Relaxed structures: amorphous Hf85Pb15 oxide

A learned potential made each cell by melting and quenching, and DFT then relaxed it at 0 K.

A cell of the glass, with its volume free (Hf30O65Pb5), relaxed in r2SCAN+rVV10:
100
Lattice="10.9207 0 0 0 10.9207 0 0 0 10.9207" pbc="T T T"
O 0.088 6.421 0.15
O 4.823 5.496 0.276
Hf 5.512 2.344 0.384
O 0.732 0.708 0.498
O 1.947 3.092 0.543
Hf 8.452 1.714 0.602
Hf 2.787 10.788 0.638
Hf 4.789 7.409 0.693
O 4.653 9.666 0.82
Hf 6.763 9.894 0.895
Hf 10.441 9.912 0.982
Hf 3.134 4.634 1.134
O 6.759 7.896 1.109
O 1.426 9.15 1.216
O 2.805 6.834 1.401
Hf 0.283 2.785 1.578
O 8.584 10.702 1.58
O 4.555 3.364 1.744
Hf 9.997 6.399 1.917
O 6.716 1.499 1.987
O 9.618 8.413 2.156
O 9.425 1.945 2.323
O 10.674 4.547 2.281
O 8.111 6.093 2.452
O 2.769 0.423 2.556
O 4.942 7.219 2.79
O 2.361 4.857 3.023
O 6.887 9.629 2.974
Hf 6.965 7.553 3.202
O 0.16 10.355 3.204
O 0.402 6.948 3.396
Hf 8.005 0.631 3.52
O 0.957 2.626 3.509
Hf 2.998 6.737 3.536
Pb 6.788 3.839 3.738
Pb 4.406 10.047 3.893
Hf 1.412 0.796 4.005
Hf 10.346 8.721 4.155
Hf 0.598 4.752 4.282
O 2.77 8.404 4.614
O 9.689 5.364 4.741
O 8.959 10.267 4.735
O 8.477 2.198 4.821
O 4.307 5.737 4.814
O 8.554 7.85 4.831
O 6.492 0.288 5.027
O 6.979 5.757 5.039
O 5.893 8.309 5.085
O 2.998 0.649 5.252
O 1.802 6.037 5.364
O 5.524 2.981 5.489
Pb 3.334 3.76 5.547
O 0.426 1.032 5.849
Hf 7.445 9.44 5.909
O 0.33 3.723 5.996
O 0.259 8.576 6.044
Hf 8.638 6.054 6.161
Hf 5.494 6.601 6.157
Hf 9.784 2.493 6.285
Hf 2.148 7.716 6.483
Hf 5.613 1.376 6.608
Hf 2.05 0.541 7.072
O 7.137 7.606 7.133
O 2.748 9.592 7.093
O 8.609 4.19 7.177
O 3.919 7.068 7.379
O 6.374 10.467 7.42
O 8.806 9.716 7.534
O 3.866 1.443 7.68
O 3.486 4.285 7.702
O 6.019 5.297 7.769
O 9.49 7.025 7.872
O 6.893 2.017 7.994
O 9.417 1.609 8.096
Hf 10.597 8.852 8.065
O 0.507 10.679 8.259
O 1.46 2.166 8.42
O 1.213 7.495 8.393
Hf 7.829 0.191 8.736
Hf 7.165 3.979 8.77
Pb 4.323 9.336 8.768
Pb 10.593 5.249 9.118
Hf 4.316 5.723 9.059
Hf 7.641 7.438 9.096
Hf 3.155 2.941 9.19
Hf 10.914 1.31 9.485
O 5.138 3.531 9.578
O 8.2 5.552 9.633
O 5.784 7.204 9.616
O 7.575 9.282 9.937
O 2.383 9.756 9.908
O 2.693 4.827 9.973
O 3.445 7.436 9.96
O 10.572 8.847 10.158
O 9.333 0.277 10.258
O 6.723 0.664 10.5
O 3.834 1.382 10.582
Hf 1.577 7.858 10.581
O 10.078 2.804 10.724
O 7.337 3.188 10.725

A cell of the glass, with its volume free (Hf30O65Pb5), relaxed in r2SCAN+rVV10:
100
Lattice="11.0366 0 0 0 11.0366 0 0 0 11.0366" pbc="T T T"
Pb 3.768 8.05 0.147
O 5.787 2.043 0.346
Hf 1.98 4.991 0.274
O 6.353 4.572 0.432
O 8.612 2.448 0.841
Hf 10.518 2.192 0.859
O 0.066 4.252 0.868
O 9.039 6.593 0.925
O 0.411 8.169 0.862
O 10.4 0.191 1.036
O 6.817 8.287 1.197
O 3.747 4.247 1.334
Hf 6.948 6.217 1.548
Hf 5.014 0.434 1.632
O 3.225 1.281 1.585
O 4.9 6.805 1.658
Hf 7.046 3.178 1.79
O 4.162 9.62 1.859
O 1.953 5.965 2.054
Hf 10.121 5.4 2.197
Pb 9.483 9.311 2.208
O 8.254 4.75 2.427
Hf 1.466 7.93 2.585
O 0.322 2.212 2.71
O 6.024 1.809 2.873
Hf 5.459 8.491 2.94
Hf 3.832 5.361 2.984
O 6.408 10.342 2.952
O 5.842 4.941 3.075
O 0.976 9.739 3.125
O 10.704 7.128 3.153
Hf 2.379 1.801 3.26
O 7.075 7.137 3.386
O 3.499 7.597 3.498
O 8.41 2.446 3.797
O 2.814 3.673 3.79
O 10.317 4.782 4.085
Hf 7.11 0.689 4.167
O 3.795 0.84 4.238
O 8.976 10.99 4.198
Hf 10.266 1.437 4.251
O 1.086 0.811 4.732
Hf 6.402 6.005 4.912
O 1.521 7.656 4.985
O 4.33 5.724 5.112
O 5.534 8.171 5.057
Hf 1.167 9.822 5.144
Hf 8.833 3.979 5.211
Hf 10.655 6.723 5.194
O 6.81 4.036 5.306
O 10.332 8.891 5.347
O 8.566 6.1 5.502
Hf 3.522 7.586 5.649
O 3.117 9.657 5.799
O 6.195 10.983 5.768
O 9.938 2.423 5.927
Hf 4.048 0.7 6.214
Pb 2.704 3.892 6.166
O 0.617 5.274 6.157
O 4.976 2.453 6.44
O 7.973 8.397 6.94
Hf 6.17 9.305 6.941
O 0.705 10.116 7.076
O 2.483 1.447 7.191
O 6.355 5.886 7.22
O 10.346 7.162 7.229
Hf 6.329 3.602 7.313
O 8.385 4.216 7.286
Hf 9.921 9.227 7.348
O 4.687 8 7.358
O 2.794 6.332 7.492
Hf 8.446 6.31 7.697
O 4.678 10.686 7.884
Hf 0.738 5.561 8.149
Pb 9.469 2.312 8.323
O 1.177 3.67 8.361
Pb 2.366 9.32 8.392
O 6.987 2.066 8.462
Hf 4.635 6.299 8.539
O 9.601 10.918 8.518
O 6.944 10.083 8.694
O 5.1 4.286 8.753
O 9.902 5.58 9.04
Hf 2.036 1.865 9.124
O 10.963 8.746 9.139
Hf 5.775 0.69 9.313
O 4.095 1.806 9.441
O 8.21 7.385 9.405
O 1.701 10.936 9.742
O 5.544 7.616 9.827
O 0.064 1.712 10.054
O 1.032 6.315 10.087
O 3.617 5.67 10.213
Hf 10.717 10.57 10.162
Hf 7.152 8.895 10.349
Hf 10.169 7.296 10.391
O 2.451 3.191 10.604
Hf 4.574 3.55 10.64
O 9.119 9.27 10.85
O 5.831 10.536 10.965

A cell of the glass, with its volume free (Hf30O66Pb6), relaxed in r2SCAN+rVV10:
102
Lattice="11.1468 0 0 0 11.1468 0 0 0 11.1468" pbc="T T T"
O 2.062 1.288 0.075
O 2.901 4.318 0.272
O 9.318 10.476 0.406
Hf 11.092 0.491 0.601
Hf 4.981 4.665 0.566
Hf 1.344 5.629 0.597
O 1.274 9.875 0.614
Hf 9.324 3.535 0.734
O 10.718 7.762 0.664
Pb 8.411 7.063 0.888
Hf 3.085 10.713 0.88
O 4.302 9.164 1.196
O 6.358 0.192 1.476
O 8.404 1.893 1.575
Hf 2.51 2.553 1.621
O 6.866 8.899 1.563
Hf 6.426 2.186 1.749
O 4.449 2.994 1.847
O 6.707 4.515 1.767
O 4.561 6.223 1.873
O 0.609 1.847 2.205
O 1.571 6.891 2.18
Hf 8.222 10.53 2.217
O 9.894 4.311 2.439
O 10.614 10.651 2.423
O 2.954 0.722 2.478
O 1.677 4.227 2.55
Hf 0.057 8.502 2.524
Hf 5.205 8.158 2.719
O 9.044 8.654 2.854
Hf 2.974 5.748 3.283
O 1.598 9.541 3.379
Hf 11.141 3.428 3.63
O 6.683 7.1 3.601
O 6.547 2.849 3.708
Hf 6.476 5.015 3.732
Hf 0.721 0.348 3.877
O 3.648 7.514 3.962
O 10.208 1.721 4.119
O 10.705 7.335 4.102
O 4.952 9.666 4.057
O 7.96 11.076 4.064
O 4.5 4.864 4.318
O 8.365 5.524 4.401
Hf 8.589 7.548 4.58
O 1.524 2.332 4.844
Hf 2.944 9.123 4.925
O 1.987 5.563 5
O 10.614 10.512 5.161
O 2.169 10.996 5.348
O 4.915 1.146 5.379
O 10.725 4.442 5.35
Hf 9.229 0.788 5.57
Hf 6.433 2.538 5.685
O 7.411 8.771 5.724
Hf 6.038 10.2 5.722
O 6.567 4.541 5.827
Hf 0.41 6.577 5.837
O 8.453 2.744 5.875
Hf 3.104 1.501 5.972
O 1.559 8.203 6.068
O 7.241 0.686 6.276
Hf 8.705 4.717 6.297
O 9.546 6.729 6.357
Pb 3.797 5.408 6.479
O 4.201 9.281 6.544
O 10.838 1.584 6.834
O 2.931 3.343 6.864
Hf 0.77 3.509 6.866
Pb 0.596 10.215 7.271
O 0.958 5.466 7.448
O 3.132 0.647 7.792
O 10.032 3.838 7.834
O 5.851 10.554 7.785
O 6.069 2.631 7.862
O 8.996 0.1 7.998
O 7.797 5.246 8.044
Hf 7.096 0.905 8.34
Pb 6.465 7.299 8.456
Hf 3.986 10.004 8.515
O 1.017 2.705 8.735
Hf 10.268 1.867 8.824
O 10.437 8.599 8.985
O 2.189 9.332 9.025
Pb 10.177 5.751 9.109
O 8.304 2.332 9.26
Pb 3.147 2.422 9.316
Hf 6.968 3.941 9.347
O 5.023 8.638 9.634
O 10.917 0.001 9.712
Hf 9.071 9.96 9.653
O 5.599 5.398 9.935
O 7.222 10.941 9.996
O 7.738 8.391 10.144
O 1.664 6.771 10.208
Hf 0.835 8.528 10.23
O 4.338 11.02 10.42
O 8.331 4.719 10.643
O 10.43 2.176 10.901
O 6.037 2.956 10.964
Hf 5.977 9.745 11.043
O 10.935 4.695 11.142

A cell of the glass, with its volume free (Hf30O65Pb5), relaxed in r2SCAN+rVV10:
100
Lattice="11.0551 0 0 0 11.0551 0 0 0 11.0551" pbc="T T T"
O 1.785 8.762 0.093
Hf 6.652 6.313 0.308
O 10.928 6.28 0.28
O 9.864 9.491 0.649
Hf 1.559 5.323 0.718
O 2.7 1.006 0.794
O 5.46 1.572 0.785
O 5.833 4.444 0.826
Hf 3.429 7.943 0.757
O 7.896 2.165 0.861
Hf 9.518 7.51 0.916
O 10.578 1.34 1.133
Hf 9.708 3.154 1.152
O 3.079 4.045 1.151
O 8.357 5.599 1.24
O 7.498 7.982 1.214
Hf 4.287 10.995 1.331
O 5.15 6.867 1.501
O 0.394 3.979 1.687
O 2.609 6.466 2.088
Hf 6.531 2.938 2.191
Hf 4.291 5.163 2.311
O 3.441 9.289 2.295
Hf 10.433 10.861 2.492
O 6.061 10.765 2.561
Pb 2.185 2.425 2.843
O 8.566 3.589 2.857
O 9.79 6.945 2.944
Hf 7.189 9.108 2.904
O 4.639 3.147 2.969
O 0.557 9.139 2.959
O 3.713 0.54 3.222
O 9.024 9.529 3.286
O 6.332 4.83 3.397
Hf 8.267 5.645 3.391
O 1.028 0.422 3.519
O 9.391 1.002 3.745
Hf 2.325 9.994 3.788
O 7.121 7.3 3.96
O 6.67 2.168 4.17
O 3.572 5.018 4.263
Hf 10.773 8.018 4.396
Hf 5.35 0.485 4.5
Hf 9.044 2.656 4.733
O 0.637 6.249 4.847
O 6.365 9.628 4.777
Hf 5.255 3.895 4.958
O 4.048 7.898 4.973
O 10.949 3.05 5.112
O 9.022 4.854 5.081
O 1.637 8.628 5.289
Hf 2.604 6.41 5.378
O 3.491 10.669 5.469
O 4.31 2.177 5.575
Hf 5.963 7.741 5.601
O 9.505 8.401 5.858
O 5.322 5.781 5.964
Hf 10.931 4.753 6.154
Pb 8.323 10.757 6.223
O 6.17 0.5 6.375
Pb 2.211 1.692 6.464
O 8.615 2.143 6.644
O 1.896 4.904 6.724
Hf 3.34 9.1 6.72
O 6.184 3.594 6.786
O 7.215 7.054 7.04
O 2.993 7.154 7.243
O 10.154 6.19 7.435
O 5.223 8.864 7.373
Hf 5.404 1.821 7.61
Hf 8.989 7.755 7.719
Hf 6.22 5.401 7.831
O 10.49 3.796 7.911
O 3.51 1.99 8.175
O 2.458 9.901 8.246
O 7.848 9.473 8.344
O 10.314 9.13 8.44
Hf 8.718 2.992 8.493
O 7.985 4.879 8.645
O 4.467 4.969 8.678
Hf 2.567 5.749 8.658
O 0.939 7.014 8.968
O 5.598 0.249 9.064
O 6.637 2.608 9.114
Hf 1.104 9.027 9.349
Hf 6.004 9.287 9.292
O 8.801 1.104 9.433
Hf 10.429 5.505 9.385
O 6.143 7.164 9.623
O 1.3 4.589 9.808
Hf 9.317 10.234 9.842
O 9.082 7.161 9.883
O 0.229 10.813 9.88
O 9.68 3.739 10.322
Pb 1.125 1.65 10.363
Pb 4.201 3.171 10.395
Hf 6.928 1.103 10.462
O 3.088 6.377 10.544
O 7.369 10.223 10.7
O 4.673 9.421 10.975

A cell of the glass, with its volume free (Hf30O65Pb5), relaxed in r2SCAN+rVV10:
100
Lattice="11.0119 0 0 0 11.0119 0 0 0 11.0119" pbc="T T T"
Hf 8.249 1.639 0.086
O 0.599 4.71 0.08
O 9.094 7.272 0.131
O 3.167 8.902 0.107
Pb 0.823 0.328 0.18
O 8.513 3.794 0.222
O 8.787 10.651 0.338
Hf 4.633 0.814 0.849
O 6.461 1.483 0.953
O 6.829 5.891 1.072
O 3.783 2.711 1.173
Hf 10.339 3.532 1.225
Hf 0.808 6.469 1.309
O 1.205 2.496 1.372
O 2.682 5.553 1.465
O 7.417 8.754 1.569
O 4.941 10.012 1.736
O 2.693 0.259 1.773
O 9.987 5.549 1.92
O 1.163 8.384 1.995
O 10.835 0.075 2.066
O 9.116 1.968 2.069
Hf 2.934 9.269 2.133
Hf 8.164 6.843 2.183
Hf 9.078 10.011 2.315
Pb 6.4 3.443 2.677
O 9.708 8.144 2.81
Hf 2.672 2.071 2.857
O 4.107 7.862 3.187
Hf 6.064 9.227 3.18
O 10.751 3.444 3.302
O 4.477 1.414 3.432
O 0.99 6.275 3.381
Hf 3.271 5.799 3.455
O 7.546 10.513 3.548
Hf 10.426 1.402 3.633
O 8.091 5.376 3.587
O 5.129 5.216 3.845
O 6.956 7.551 3.79
O 2.688 3.871 3.932
Hf 10.213 5.221 4.018
O 10.111 10.314 4.105
Hf 0.259 8.39 4.197
O 2.174 9.305 4.205
O 1.324 1.628 4.344
O 6.645 2.428 4.71
O 5.06 9.998 4.816
Hf 6.627 5.95 5.13
O 2.72 6.681 5.204
O 9.308 1.545 5.32
O 10.325 6.839 5.257
Hf 5.217 1.033 5.356
Hf 3.673 8.528 5.394
O 9.037 4.323 5.475
Hf 1.94 3.176 5.716
Pb 8.705 10.353 5.875
O 5.228 7.202 5.965
O 0.013 9.247 6.049
O 3.63 2.067 6.056
O 0.626 4.683 6.051
Hf 7.932 2.793 6.234
O 6.382 4.35 6.549
O 7.98 6.613 6.563
O 6.926 1.014 6.739
O 3.061 4.491 7.026
Hf 9.734 5.55 6.97
O 2.511 8.531 7.022
O 1.301 1.664 7.123
Hf 2.105 6.299 7.078
O 4.624 0.097 7.244
Hf 0.723 10.398 7.408
Pb 6.744 8.209 7.601
O 9.548 3.494 7.751
O 0.308 6.598 7.87
Hf 4.911 4.39 8.027
O 10.21 0.479 8.062
Hf 3.192 1.36 8.134
O 4.961 2.508 8.264
Hf 6.066 0.761 8.625
Hf 10.814 2.261 8.594
O 2.388 10.602 8.604
O 3.244 6.86 8.705
O 9.167 5.892 8.902
O 8.857 8.826 8.901
O 0.445 9.139 8.907
O 7.658 1.78 9.237
O 6.284 4.879 9.339
Hf 10.29 7.527 9.435
Hf 2.369 8.574 9.363
O 1.802 2.513 9.458
O 6.353 10.166 9.728
O 3.747 4.535 9.82
O 6.675 7.383 9.799
O 4.288 0.869 9.934
Hf 7.799 5.494 10.331
O 10.287 2.097 10.548
O 1.026 7.367 10.506
Hf 7.704 9.018 10.518
Pb 4.678 6.499 10.847
Hf 2.419 3.735 10.993

A cell of the glass, with its volume free (Hf30O66Pb6), relaxed in r2SCAN+rVV10:
102
Lattice="11.3009 0 0 0 11.3009 0 0 0 11.3009" pbc="T T T"
O 5.504 8.534 0.149
O 10.915 10.181 0.136
O 8.534 8.184 0.152
Pb 4.257 11.197 0.199
O 1.553 3.038 0.736
O 4.224 4.452 0.695
O 2.065 0.189 0.778
Hf 4.96 6.463 0.921
Hf 7.392 0.79 1.216
Hf 7.081 9.078 1.336
Hf 10.218 8.941 1.419
Hf 2.212 4.772 1.489
O 3.005 6.906 1.541
O 0.794 8.131 1.475
O 4.228 1.665 1.825
O 8.695 10.486 1.814
O 9.035 1.707 1.971
O 6.403 7.274 2.105
Hf 2.108 1.63 2.15
O 6.087 10.748 2.332
O 6.87 4.487 2.443
Hf 4.993 3.509 2.475
O 0.737 5.66 2.491
O 6.554 1.99 2.69
O 4.542 5.45 2.922
O 8.713 7.955 2.863
O 2.714 3.462 2.994
O 9.344 4.797 3.068
O 0.458 0.968 3.2
Hf 9.796 0.235 3.333
Hf 8.215 3.13 3.344
Hf 7.671 6.187 3.344
Hf 1.867 7.544 3.329
O 10.674 9.707 3.299
O 3.05 0.609 3.784
Hf 5.094 0.67 3.764
Hf 10.933 5.543 4.13
O 3.84 7.804 4.069
O 1.965 9.337 4.289
O 4.84 2.792 4.423
O 0.014 7.498 4.383
O 9.428 1.914 4.466
O 8.504 10.385 4.549
O 2.203 5.941 4.566
Hf 4.258 6.008 4.829
O 6.366 6.334 4.779
Hf 9.53 8.491 4.772
Hf 1.426 11.172 4.791
O 9.13 6.407 5.035
O 5.02 10.249 5.051
O 7.601 3.662 5.175
O 6.499 0.993 5.271
O 11.288 4.108 5.422
O 10.822 0.08 5.632
Pb 2.81 3.428 5.603
O 1.474 1.77 5.781
Hf 10.843 2.189 5.837
Hf 3.456 8.924 5.828
Hf 6.945 10.313 5.756
O 7.474 8.367 5.962
Hf 6.094 2.835 6.273
O 2.543 10.765 6.407
O 5.392 4.759 6.545
O 4.558 7.261 6.49
O 10.06 9.086 6.682
Hf 6.455 6.795 6.812
O 1.909 8.041 6.783
O 4.313 1.924 6.997
Pb 9.27 4.791 7.004
O 7.765 10.856 7.482
O 10.067 1.77 7.567
Hf 9.868 11.02 7.63
Hf 0.305 8.284 7.74
O 4.216 9.441 7.7
Hf 3.792 0.196 7.813
O 10.703 6.469 7.79
O 6.864 2.266 8.131
O 7.649 5.833 8.174
O 0.214 10.227 8.532
O 6.375 7.879 8.772
O 0.15 3.961 8.905
O 5.309 10.976 9.175
Hf 7.149 0.5 9.312
O 2.733 0.644 9.361
O 9.139 0.251 9.463
Hf 4.678 8.67 9.506
Hf 11.167 5.754 9.647
O 0.586 7.726 9.706
Pb 2.034 2.952 9.758
Pb 5.739 3.722 9.772
Pb 9.815 2.499 9.875
Hf 7.753 6.836 10.024
O 0.393 1.467 10.082
O 3.84 6.994 10.323
Hf 1.065 10.938 10.341
O 9.377 5.718 10.35
O 2.736 9.401 10.367
O 6.833 1.925 10.892
O 6.444 5.747 10.937
O 1.415 5.623 11.01
Hf 2.016 7.638 11.144
O 7.076 10.647 11.116
